Relaxed structures from a DFT study of these cases:
- an O vacancy with added F near the interface of SiO2 on Si0.75Ge0.25(001) strained to Si
- an O vacancy near the interface of SiO2 on Si0.75Ge0.25(001) strained to Si

They can include metastable forms and reference structures, such as a clean host or a free molecule. Learned potentials proposed many of the starting structures, and made any amorphous part.

A periodic cell (FGe20H6O69Si113, charge -1), relaxed in r2SCAN:
209
Lattice="10.8886 0 0 0 10.8886 0 0.5327 0.1803 30.2467" pbc="T T T"
O 2.851 8.217 0.153
O 8.326 2.733 0.275
Si 4.484 4.126 0.622
Si 1.69 7.118 0.569
Si 3.965 9.351 0.606
Si 1.294 1.339 0.66
Si 9.19 9.163 0.714
Si 7.289 1.558 0.786
Si 9.429 3.817 0.846
Si 7.491 7.431 0.754
Si 2.857 5.428 1.813
Si 2.83 0.075 1.933
Si 0.125 8.224 1.941
Si 5.609 8.242 1.933
Si 8.317 5.56 1.976
Si 5.714 2.773 2.067
Si 8.344 10.868 2.121
Si 0.063 2.642 2.16
Si 4.229 6.798 3.239
Si 4.22 1.419 3.313
Si 1.527 4.098 3.294
Si 1.493 9.578 3.32
Si 7.013 4.173 3.407
Si 9.719 6.837 3.361
Si 6.878 9.577 3.408
Si 9.652 1.312 3.526
Si 2.889 8.193 4.634
Si 2.886 2.781 4.698
Ge 0.159 5.434 4.74
Ge 5.54 5.467 4.741
Si 8.314 8.207 4.707
Ge 5.518 0.042 4.78
Si 8.334 2.78 4.782
Ge 0.152 10.836 4.835
Ge 1.537 1.414 6.148
Ge 1.549 6.857 6.115
Ge 6.957 6.856 6.14
Si 4.167 9.516 6.132
Ge 6.94 1.431 6.167
Si 4.196 4.097 6.15
Si 9.683 4.085 6.174
Si 9.624 9.499 6.184
Si 5.553 2.773 7.543
Si 8.313 5.445 7.518
Si 2.871 5.464 7.533
Si 5.551 8.207 7.523
Si 11.012 8.168 7.524
Si 2.856 10.887 7.528
Si 8.297 10.903 7.539
Si 0.136 2.74 7.553
Si 4.191 1.395 8.869
Si 9.64 1.385 8.912
Si 1.517 4.085 8.892
Si 6.953 4.097 8.895
Si 4.207 6.844 8.905
Si 9.656 6.807 8.879
Si 1.481 9.528 8.883
Si 6.92 9.549 8.89
Si 8.294 8.174 10.218
Si 2.88 2.749 10.268
Si 8.295 2.755 10.291
Ge 5.57 5.447 10.288
Ge 11 5.413 10.271
Si 2.847 8.209 10.273
Ge 5.524 10.92 10.269
Ge 10.992 10.869 10.292
Si 9.59 9.484 11.647
Ge 1.526 1.381 11.678
Ge 6.886 1.423 11.708
Si 4.213 4.076 11.694
Si 9.648 4.073 11.703
Ge 1.506 6.803 11.676
Ge 6.97 6.841 11.695
Si 4.159 9.577 11.681
Si 11.022 2.72 13.049
Si 10.925 8.112 13.012
Si 5.544 8.242 12.996
Si 8.215 10.827 12.995
Si 2.899 5.435 13.069
Si 8.322 5.435 13.097
Si 2.846 10.91 13.135
Si 5.522 2.785 13.166
Si 9.592 1.293 14.265
Si 1.404 9.442 14.322
Si 1.536 4.058 14.406
Si 4.253 6.893 14.37
Si 6.864 9.529 14.434
Si 6.961 4.137 14.505
Si 9.628 6.806 14.501
Si 4.165 1.421 14.568
Si 10.873 10.749 15.604
Si 8.349 2.652 15.714
Si 2.789 8.164 15.702
Ge 11.069 5.41 15.813
Ge 5.747 5.739 15.839
Si 8.241 8.208 15.815
Ge 5.559 10.915 15.912
Si 2.989 2.967 15.951
O 1.039 0.877 16.343
Si 10.052 3.622 16.987
Si 4.179 4.6 17.069
Si 1.79 6.576 17.115
Si 3.944 9.605 17.106
Si 9.387 9.745 17.104
Si 7.271 1.16 17.169
Si 0.774 2.007 17.477
O 2.283 2.627 17.454
Ge 6.912 7.16 17.514
O 3.005 5.608 17.638
O 8.344 10.901 17.655
H 3.01 10.533 17.802
O 4.992 3.97 18.325
H 9.614 4.005 18.34
O 1.072 7.211 18.427
O 9.962 8.955 18.421
O 6.763 1.995 18.473
Si 5.311 8.544 18.631
O 11.147 1.235 18.8
Si 6.264 3.393 19.129
O 7.504 4.45 19.167
O 9.563 6.403 19.181
Si 10.603 7.66 19.175
Si 7.985 6.001 19.395
O 5.915 9.824 19.48
O 4.708 7.504 19.753
Si 10.857 1.23 20.394
O 5.731 3.116 20.606
O 11.025 8.121 20.659
O 9.27 1.139 20.758
O 4.625 0.763 21.021
O 0.582 2.602 20.951
O 7.733 6.306 20.974
Si 5.604 10.373 20.986
O 0.66 10.764 20.972
O 3.166 2.883 21.338
Si 4.513 7.623 21.37
Si 4.653 2.312 21.507
Si 10.914 9.417 21.628
O 7.003 10.831 21.618
O 1.528 4.912 21.721
O 2.996 7.195 21.711
O 4.865 9.159 21.776
Si 8.558 0.203 21.899
Si 1.701 3.291 21.901
O 9.331 9.667 21.875
O 5.5 6.639 22.17
Si 6.992 6.077 22.414
Si 2.305 6.025 22.605
O 6.964 4.517 22.856
O 5.206 2.488 23.01
O 0.795 9.146 23.008
O 8.72 0.887 23.337
O 1.563 2.775 23.409
O 3.479 5.235 23.374
O 7.682 6.946 23.586
O 1.334 6.687 23.701
Si 6.199 3.465 23.848
H 0.753 2.876 23.946
Si 0.65 8.06 24.201
O 9.99 7.767 24.449
O 7.192 2.52 24.68
Si 8.02 1.129 24.783
O 5.342 4.334 24.905
Si 3.929 5.111 24.915
Si 8.567 7.21 24.92
F 10.205 2.975 24.968
O 7.02 10.749 25.078
O 4.127 6.59 25.532
O 1.33 8.623 25.531
O 2.777 4.313 25.678
O 8.734 5.814 25.722
O 7.918 8.351 25.872
O 9.086 1.163 25.97
O 5.395 8.844 26.025
Si 6.854 9.543 26.146
H 2.874 10.538 26.114
Si 10.173 2.293 26.567
O 0.939 2.569 26.574
Si 4.536 7.639 26.687
Si 2.137 9.412 26.695
Si 2.141 3.527 26.927
O 9.38 3.606 27.223
Si 9.049 5.175 27.182
O 3.205 8.325 27.313
O 3.313 2.609 27.559
O 5.483 4.158 27.669
O 6.996 10.15 27.652
O 10.32 6.012 27.809
O 5.419 6.83 27.797
O 1.101 9.957 27.804
O 10.365 1.255 27.978
O 5.554 1.468 27.969
O 1.76 4.688 27.998
O 7.726 5.472 28.087
Si 4.738 2.832 28.238
Si 6.141 5.482 28.346
Si 6.252 0.216 28.717
Si 11.005 10.89 28.711
Si 0.641 5.531 28.776
O 9.926 9.852 29.409
O 1.406 6.774 29.494
O 5.14 10.214 29.511
H 7.733 7.375 29.57
O 7.286 0.861 29.773
O 4.548 3.12 29.831
O 10.873 4.574 29.893
O 0.968 0.449 30.037
H 2.418 2.506 29.997
O 5.868 5.387 29.959

A periodic cell (FGe20H6O69Si113, charge -1), relaxed in r2SCAN:
209
Lattice="10.8886 0 0 0 10.8886 0 0.5327 0.1803 30.2467" pbc="T T T"
O 2.833 8.231 0.171
O 8.368 2.72 0.269
Si 4.456 4.173 0.582
Si 1.676 7.127 0.589
Si 3.959 9.346 0.635
Si 1.294 1.278 0.693
Si 7.275 1.59 0.754
Si 9.472 3.808 0.829
Si 7.467 7.375 0.752
Si 9.16 9.091 0.759
Si 2.855 5.446 1.824
Si 5.606 8.221 1.937
Si 2.842 0.06 1.974
Si 5.698 2.802 2.027
Si 8.337 5.536 1.97
Si 0.117 8.212 1.98
Si 8.314 10.864 2.083
Si 0.078 2.628 2.165
Si 4.239 1.432 3.311
Si 1.538 4.092 3.296
Si 4.224 6.8 3.254
Si 1.488 9.572 3.347
Si 7.013 4.165 3.391
Si 9.718 6.815 3.379
Si 6.878 9.569 3.401
Si 9.639 1.296 3.504
Si 2.9 2.784 4.702
Ge 0.168 5.421 4.75
Ge 5.551 5.466 4.737
Si 2.891 8.193 4.653
Si 8.318 8.205 4.708
Ge 5.528 0.044 4.776
Si 8.332 2.772 4.768
Ge 0.14 10.841 4.839
Ge 1.539 1.419 6.143
Ge 1.554 6.852 6.125
Ge 6.961 6.859 6.141
Si 4.175 9.525 6.134
Ge 6.95 1.429 6.167
Si 4.209 4.101 6.153
Si 9.683 4.076 6.171
Si 9.627 9.497 6.19
Si 5.567 2.777 7.544
Si 8.322 5.449 7.514
Si 2.885 5.467 7.539
Si 0.133 8.171 7.528
Si 5.56 8.215 7.524
Si 2.861 10.896 7.526
Si 8.307 10.906 7.544
Si 0.144 2.744 7.554
Si 4.201 1.403 8.868
Si 9.653 1.39 8.915
Si 1.528 4.09 8.893
Si 6.966 4.104 8.896
Si 9.666 6.811 8.879
Si 4.219 6.853 8.908
Si 1.494 9.535 8.884
Si 6.93 9.556 8.893
Si 8.308 8.182 10.219
Si 2.896 2.76 10.27
Si 8.313 2.767 10.292
Ge 11.015 5.423 10.272
Ge 5.587 5.46 10.288
Si 2.863 8.221 10.276
Ge 5.537 10.931 10.269
Ge 11.009 10.878 10.295
Si 9.607 9.492 11.646
Ge 1.544 1.394 11.68
Ge 6.902 1.439 11.703
Si 4.23 4.092 11.694
Si 9.666 4.085 11.708
Ge 1.522 6.813 11.676
Ge 6.987 6.854 11.699
Si 4.175 9.59 11.684
Si 10.942 8.122 13.013
Si 5.565 8.258 13
Si 8.236 10.847 12.987
Si 11.049 2.74 13.053
Si 2.918 5.451 13.072
Si 8.344 5.453 13.102
Si 2.866 10.927 13.138
Si 5.546 2.807 13.163
Si 9.616 1.31 14.257
Si 1.422 9.454 14.317
Si 1.56 4.078 14.419
Si 4.272 6.909 14.373
Si 6.891 9.552 14.428
Si 6.985 4.158 14.511
Si 9.653 6.819 14.511
Si 4.19 1.448 14.562
Si 10.9 10.771 15.596
Si 8.386 2.675 15.71
Si 2.806 8.181 15.701
Ge 11.094 5.427 15.836
Ge 5.771 5.765 15.845
Si 8.274 8.242 15.812
Ge 5.59 10.948 15.898
Si 3.024 2.991 15.959
O 1.074 0.905 16.315
Si 10.088 3.626 17.006
Si 4.208 4.627 17.086
Si 1.815 6.604 17.137
Si 3.957 9.651 17.075
Si 9.422 9.777 17.108
Si 7.304 1.188 17.157
Si 0.817 2.006 17.479
O 2.323 2.635 17.46
Ge 6.929 7.213 17.501
O 3.028 5.631 17.654
O 8.373 10.931 17.655
H 3.026 10.58 17.773
O 5.021 4.004 18.348
H 9.649 4.002 18.361
O 10 8.998 18.431
O 6.809 2.045 18.453
O 1.108 7.25 18.452
Si 5.325 8.608 18.598
O 0.332 1.195 18.793
Si 6.329 3.446 19.111
O 7.554 4.517 19.125
O 9.59 6.45 19.177
Si 10.633 7.704 19.191
Si 8.006 6.07 19.378
O 5.933 9.892 19.438
O 4.696 7.588 19.721
Si 10.943 1.231 20.391
O 5.867 3.172 20.613
O 9.351 1.19 20.749
O 11.027 8.153 20.689
O 0.718 2.599 20.897
O 7.727 6.388 20.949
Si 5.636 10.45 20.942
O 4.673 0.851 20.992
O 0.71 10.77 21.021
O 3.289 3.017 21.267
Si 4.51 7.72 21.336
Si 4.75 2.396 21.483
O 1.589 4.981 21.63
O 7.044 10.9 21.559
O 2.995 7.299 21.694
O 4.881 9.252 21.739
Si 10.924 9.439 21.675
Si 1.802 3.368 21.815
Si 8.591 0.275 21.873
O 9.345 9.731 21.899
O 5.483 6.727 22.131
Si 6.987 6.214 22.398
Si 2.325 6.094 22.552
O 6.957 4.667 22.881
O 5.287 2.553 22.998
O 0.747 9.143 23.081
O 8.705 0.996 23.298
O 1.542 2.833 23.307
O 3.489 5.284 23.331
O 7.646 7.143 23.535
O 1.35 6.691 23.67
Si 6.222 3.583 23.848
H 1.862 3.314 24.08
Si 0.625 8.011 24.244
O 9.993 7.64 24.501
O 7.293 2.714 24.675
Si 8.079 1.304 24.756
O 5.285 4.355 24.908
Si 3.884 5.145 24.889
Si 8.481 7.324 24.93
O 7.037 11.003 25.163
O 2.669 4.272 25.525
O 4.064 6.6 25.551
O 1.323 8.55 25.581
O 8.018 8.653 25.75
O 9.323 1.438 25.769
O 8.276 6.034 25.844
F 10.37 4.989 25.879
O 5.453 8.864 25.933
Si 6.848 9.691 26.113
H 2.809 10.539 26.055
O 0.759 2.649 26.48
Si 4.606 7.664 26.653
Si 2.159 9.386 26.687
Si 10.127 2.239 26.934
Si 1.984 3.626 26.852
Si 9.135 5.178 27.025
O 3.3 8.386 27.304
O 9.272 3.519 27.394
O 3.137 2.714 27.538
O 5.354 4.192 27.636
O 6.907 10.249 27.642
O 5.513 6.847 27.721
O 1.153 9.929 27.837
O 1.628 4.833 27.852
O 5.35 1.496 27.988
O 10.137 6.11 28.018
O 10.335 1.122 28.116
O 7.745 5.303 28.071
Si 4.58 2.9 28.222
Si 6.188 5.454 28.279
Si 6.149 0.293 28.718
Si 0.557 5.604 28.785
Si 11.04 10.738 28.813
O 9.942 9.704 29.428
O 1.392 6.801 29.513
H 7.741 7.319 29.562
O 5.117 10.245 29.554
O 7.229 0.976 29.704
O 4.409 3.194 29.818
H 2.365 2.371 29.93
O 10.986 4.525 29.908
O 5.839 5.404 29.901
O 0.949 0.329 30.143

A periodic cell (FGe20H6O69Si113, charge -1), relaxed in r2SCAN:
209
Lattice="10.8886 0 0 0 10.8886 0 0.5327 0.1803 30.2467" pbc="T T T"
O 2.785 8.158 0.15
O 8.322 2.669 0.257
Si 1.621 7.048 0.548
Si 4.379 4.099 0.627
Si 3.904 9.28 0.621
Si 1.253 1.226 0.698
Si 7.237 1.536 0.761
Si 9.442 3.739 0.837
Si 7.425 7.34 0.766
Si 9.115 9.054 0.767
Si 2.782 5.385 1.836
Si 5.554 8.17 1.939
Si 5.659 2.741 2.041
Si 8.3 5.482 1.956
Si 0.079 8.151 1.955
Si 2.801 10.889 1.968
Si 8.271 10.817 2.099
Si 10.916 2.555 2.184
Si 4.195 1.372 3.313
Si 1.48 4.033 3.308
Si 4.174 6.742 3.25
Si 1.446 9.511 3.335
Si 6.979 4.117 3.389
Si 9.677 6.765 3.366
Si 6.825 9.52 3.403
Si 9.594 1.235 3.526
Si 2.852 8.141 4.649
Si 2.859 2.731 4.701
Ge 5.513 5.417 4.732
Si 8.277 8.155 4.699
Si 8.293 2.726 4.774
Ge 0.12 5.375 4.75
Ge 0.107 10.778 4.84
Ge 5.487 10.884 4.783
Ge 1.501 1.366 6.14
Si 4.172 4.051 6.148
Ge 1.514 6.803 6.12
Ge 6.923 6.811 6.135
Si 4.133 9.474 6.134
Ge 6.91 1.384 6.169
Si 9.643 4.032 6.173
Si 9.587 9.443 6.187
Si 5.531 2.735 7.543
Si 10.998 2.7 7.549
Si 2.851 5.422 7.532
Si 8.285 5.406 7.514
Si 10.986 8.125 7.525
Si 5.527 8.17 7.52
Si 2.826 10.85 7.525
Si 8.274 10.862 7.538
Si 9.62 1.349 8.909
Si 4.167 1.361 8.864
Si 1.496 4.047 8.886
Si 6.932 4.063 8.893
Si 4.186 6.809 8.901
Si 9.633 6.768 8.876
Si 1.458 9.492 8.88
Si 6.898 9.514 8.888
Si 8.281 8.145 10.214
Si 2.867 2.722 10.264
Si 8.283 2.728 10.286
Ge 5.558 5.422 10.284
Ge 10.988 5.385 10.266
Si 2.834 8.183 10.267
Ge 10.979 10.842 10.287
Ge 5.508 10.893 10.263
Si 9.579 9.46 11.64
Ge 1.518 1.354 11.672
Ge 6.872 1.401 11.699
Si 9.639 4.048 11.697
Si 4.203 4.054 11.687
Ge 1.497 6.778 11.668
Ge 6.96 6.818 11.691
Si 4.149 9.553 11.676
Si 11.025 2.705 13.039
Si 10.926 8.099 13.002
Si 5.543 8.228 12.992
Si 8.206 10.809 12.983
Si 2.902 5.424 13.062
Si 8.32 5.421 13.089
Si 2.846 10.893 13.13
Si 5.519 2.772 13.159
Si 9.59 1.279 14.239
Si 1.411 9.423 14.317
Si 1.543 4.047 14.394
Si 4.258 6.881 14.37
Si 6.862 9.518 14.432
Si 6.957 4.131 14.497
Si 9.629 6.8 14.487
Si 4.168 1.408 14.561
Si 10.883 10.749 15.577
Si 8.359 2.648 15.686
Si 2.805 8.158 15.705
Ge 11.084 5.417 15.788
Ge 5.765 5.747 15.844
Si 8.255 8.21 15.806
Si 3.009 2.968 15.94
Ge 5.565 10.912 15.913
O 1.05 0.898 16.285
Si 10.056 3.64 16.949
Si 7.293 1.163 17.149
Si 4.203 4.597 17.07
Si 1.807 6.565 17.106
Si 3.954 9.603 17.119
Si 9.408 9.753 17.085
Si 0.775 2.026 17.419
O 2.291 2.629 17.437
Ge 6.936 7.18 17.524
O 3.018 5.595 17.638
O 8.358 10.9 17.639
H 3.01 10.534 17.798
O 5.03 3.976 18.324
H 9.629 4.016 18.308
O 6.817 2.023 18.45
O 1.085 7.197 18.415
O 9.99 8.965 18.398
Si 5.353 8.579 18.65
O 11.109 1.252 18.724
Si 6.329 3.422 19.105
O 7.556 4.49 19.149
O 9.584 6.445 19.242
Si 10.638 7.688 19.172
Si 8.005 6.04 19.431
O 5.961 9.881 19.468
O 4.799 7.551 19.809
Si 10.879 1.321 20.324
O 5.837 3.143 20.596
O 11.113 8.2 20.625
O 9.308 1.258 20.753
O 0.629 2.715 20.796
O 0.706 10.874 20.909
O 4.64 0.835 20.96
O 7.72 6.32 21.011
Si 5.649 10.465 20.961
O 3.211 3.025 21.077
Si 4.653 2.397 21.404
Si 4.583 7.72 21.42
O 1.582 5.051 21.576
Si 10.977 9.519 21.558
O 7.041 10.954 21.596
Si 1.764 3.428 21.698
O 3.05 7.33 21.738
O 4.934 9.264 21.789
O 9.38 9.742 21.758
Si 8.611 0.276 21.86
O 5.54 6.755 22.277
Si 2.289 6.146 22.542
Si 7.018 6.124 22.48
O 5.038 2.614 22.947
O 6.91 4.558 22.883
O 0.877 9.289 22.937
O 1.529 2.857 23.184
O 8.82 0.871 23.335
O 3.402 5.303 23.353
O 1.244 6.784 23.588
O 7.765 6.926 23.659
Si 6.108 3.487 23.815
H 1.937 3.259 23.961
Si 0.654 8.2 24.115
O 9.969 8.08 24.334
O 7.064 2.401 24.487
Si 8.061 1.175 24.734
O 5.236 4.309 24.898
Si 3.845 5.106 24.89
Si 8.698 7.304 24.952
O 7.173 10.761 25.156
O 2.647 4.198 25.506
O 1.391 8.681 25.451
O 4.001 6.548 25.586
O 9.212 1.525 25.805
O 9.192 6.051 25.787
O 7.949 8.364 25.935
O 5.418 8.795 25.95
F 7.756 4.247 26.142
Si 6.862 9.527 26.163
H 2.805 10.643 26.174
O 0.774 2.55 26.365
Si 4.514 7.641 26.667
Si 2.129 9.44 26.672
Si 1.977 3.529 26.824
Si 10.154 2.216 26.927
Si 8.845 5.076 27.108
O 3.222 8.397 27.286
O 3.124 2.64 27.542
O 9.595 3.605 27.482
O 5.3 4.172 27.684
O 6.879 10.168 27.661
O 1.539 4.728 27.795
O 5.338 6.842 27.808
O 1.055 9.867 27.804
O 5.354 1.456 27.99
O 10.327 1.091 28.098
O 7.614 5.521 28.146
O 10.045 5.961 28.051
Si 4.559 2.844 28.242
Si 6.038 5.473 28.349
Si 6.119 0.228 28.723
Si 11.371 5.485 28.771
Si 10.992 10.695 28.81
O 9.879 9.69 29.438
O 1.36 6.69 29.473
O 5.06 10.196 29.544
H 7.684 7.324 29.576
O 7.196 0.9 29.721
O 4.376 3.115 29.839
H 2.313 2.34 29.949
O 11.018 4.429 29.961
O 5.736 5.37 29.964
O 0.934 0.273 30.122

A periodic cell (FGe20H6O69Si113, charge -1), relaxed in r2SCAN:
209
Lattice="10.8886 0 0 0 10.8886 0 0.5327 0.1803 30.2467" pbc="T T T"
O 2.849 8.154 0.155
O 8.353 2.685 0.25
Si 4.438 4.044 0.55
Si 1.692 7.041 0.546
Si 3.962 9.278 0.628
Si 1.271 1.203 0.677
Si 7.286 1.522 0.721
Si 7.461 7.312 0.741
Si 9.158 9.029 0.719
Si 9.474 3.746 0.833
Si 2.859 5.364 1.796
Si 0.117 8.135 1.931
Si 5.604 8.159 1.934
Si 5.697 2.715 2.008
Si 8.33 5.475 1.965
Si 2.834 10.886 1.954
Si 8.321 10.8 2.057
Si 0.077 2.563 2.161
Si 4.218 6.732 3.237
Si 4.227 1.369 3.299
Si 1.532 4.038 3.284
Si 1.476 9.504 3.316
Si 6.997 4.104 3.373
Si 9.714 6.766 3.36
Si 6.877 9.52 3.385
Si 9.631 1.236 3.493
Si 2.884 8.137 4.632
Si 2.896 2.733 4.69
Ge 0.164 5.376 4.735
Ge 5.546 5.412 4.727
Si 8.318 8.161 4.694
Si 8.324 2.72 4.753
Ge 0.138 10.782 4.82
Ge 5.524 10.881 4.764
Ge 1.529 1.372 6.128
Si 4.199 4.057 6.146
Ge 1.544 6.811 6.115
Ge 6.955 6.817 6.126
Si 4.165 9.477 6.119
Ge 6.939 1.387 6.158
Si 9.673 4.034 6.155
Si 9.62 9.456 6.182
Si 0.136 2.708 7.541
Si 5.561 2.742 7.537
Si 2.879 5.432 7.531
Si 8.318 5.413 7.504
Si 11.016 8.137 7.521
Si 5.555 8.178 7.513
Si 2.857 10.857 7.515
Si 8.303 10.872 7.535
Si 4.191 1.374 8.86
Si 9.643 1.363 8.909
Si 1.517 4.061 8.884
Si 6.957 4.077 8.89
Si 4.21 6.823 8.902
Si 9.657 6.782 8.872
Si 1.486 9.507 8.878
Si 6.923 9.527 8.886
Si 8.305 8.161 10.215
Si 2.89 2.738 10.263
Si 8.305 2.745 10.288
Ge 5.582 5.438 10.286
Ge 11.011 5.403 10.267
Si 2.857 8.199 10.273
Ge 5.532 10.91 10.263
Ge 11.005 10.859 10.29
Si 9.602 9.479 11.646
Ge 1.537 1.38 11.678
Ge 6.888 1.424 11.704
Si 4.218 4.078 11.693
Si 9.656 4.073 11.702
Ge 1.512 6.8 11.678
Ge 6.976 6.843 11.696
Si 4.166 9.578 11.68
Si 11.045 2.735 13.046
Si 10.945 8.123 13.022
Si 5.558 8.257 12.999
Si 8.228 10.836 12.986
Si 2.913 5.446 13.077
Si 8.338 5.448 13.096
Si 2.863 10.92 13.14
Si 5.53 2.797 13.169
Si 9.611 1.308 14.244
Si 1.428 9.457 14.338
Si 1.548 4.077 14.421
Si 4.261 6.92 14.377
Si 6.876 9.554 14.436
Si 6.97 4.163 14.503
Si 9.641 6.824 14.506
Si 4.172 1.444 14.58
Si 10.89 10.779 15.597
Si 8.379 2.681 15.685
Si 2.821 8.197 15.737
Ge 11.091 5.446 15.826
Ge 5.76 5.779 15.843
Si 8.257 8.24 15.814
Ge 5.583 10.954 15.92
Si 2.992 2.987 15.979
O 1.036 0.914 16.352
Si 10.058 3.66 16.985
Si 4.196 4.633 17.075
Si 1.81 6.611 17.147
Si 3.974 9.66 17.14
Si 9.409 9.782 17.095
Si 7.311 1.21 17.154
Si 0.763 2.034 17.496
O 2.277 2.65 17.48
Ge 6.918 7.23 17.523
O 8.367 10.939 17.646
O 3.023 5.635 17.663
H 3.025 10.602 17.794
O 5.05 4.025 18.314
H 9.582 4.049 18.323
O 6.855 2.089 18.45
O 9.999 9.005 18.41
O 1.098 7.245 18.465
Si 5.369 8.655 18.687
O 11.097 1.254 18.803
Si 6.34 3.477 19.109
O 7.549 4.561 19.209
O 9.582 6.485 19.235
Si 10.633 7.733 19.201
Si 7.995 6.122 19.418
O 6.002 9.933 19.529
O 4.78 7.633 19.833
Si 10.815 1.331 20.405
O 5.803 3.178 20.579
O 11.047 8.235 20.677
O 9.243 1.281 20.831
O 0.555 2.744 20.841
O 4.595 0.898 20.921
O 3.146 3.079 20.987
O 7.686 6.509 20.974
Si 5.624 10.546 21
O 0.615 10.885 21.034
Si 4.581 2.458 21.345
Si 4.53 7.827 21.436
O 1.546 5.09 21.57
O 6.971 0.165 21.718
Si 1.725 3.466 21.687
O 3.01 7.38 21.738
Si 10.857 9.522 21.651
O 4.83 9.377 21.797
O 9.255 9.748 21.807
Si 8.555 0.322 21.977
O 5.53 6.939 22.327
Si 6.99 6.262 22.432
Si 2.266 6.178 22.535
O 6.804 4.679 22.69
O 4.92 2.721 22.902
O 0.665 9.248 23.068
O 1.567 2.878 23.17
O 3.401 5.34 23.325
O 8.868 0.895 23.438
Si 6.005 3.658 23.65
O 1.243 6.776 23.615
O 7.79 6.901 23.68
H 1.972 3.259 23.957
Si 0.626 8.138 24.244
F 7.042 2.68 24.269
O 10.004 7.814 24.651
O 5.279 4.464 24.839
Si 3.822 5.162 24.873
Si 8.864 0.613 25.053
Si 8.662 7.041 25.056
O 7.701 10.336 25.206
O 2.692 4.188 25.494
O 1.461 8.613 25.518
O 3.941 6.598 25.577
O 10.352 0.438 25.666
O 8.942 5.577 25.689
O 5.542 8.737 25.923
O 8.588 1.894 26.027
H 2.835 10.649 26.133
O 7.94 7.943 26.202
O 0.778 2.55 26.277
Si 7.043 9.299 26.253
Si 4.577 7.636 26.648
Si 10.141 1.954 26.719
Si 2.192 9.459 26.692
Si 1.98 3.465 26.778
Si 9.113 5.002 27.217
O 3.347 8.456 27.305
O 9.699 3.535 27.369
O 3.132 2.559 27.483
O 5.323 4.062 27.584
O 5.431 6.737 27.711
O 6.953 10.06 27.691
O 1.623 4.671 27.798
O 5.368 1.361 27.94
O 7.663 5.23 27.942
O 1.171 9.879 27.872
O 10.197 6.013 27.963
O 10.362 1.128 28.156
Si 4.57 2.749 28.176
Si 6.092 5.344 28.237
Si 6.184 0.179 28.693
Si 0.612 5.477 28.757
Si 11.023 10.704 28.798
O 1.47 6.685 29.441
O 9.918 9.649 29.391
H 7.707 7.236 29.557
O 5.139 10.171 29.558
O 7.244 0.913 29.668
O 4.406 3.066 29.772
H 2.323 2.286 29.893
O 11.001 4.493 29.937
O 5.837 5.266 29.858
O 0.905 0.242 30.176
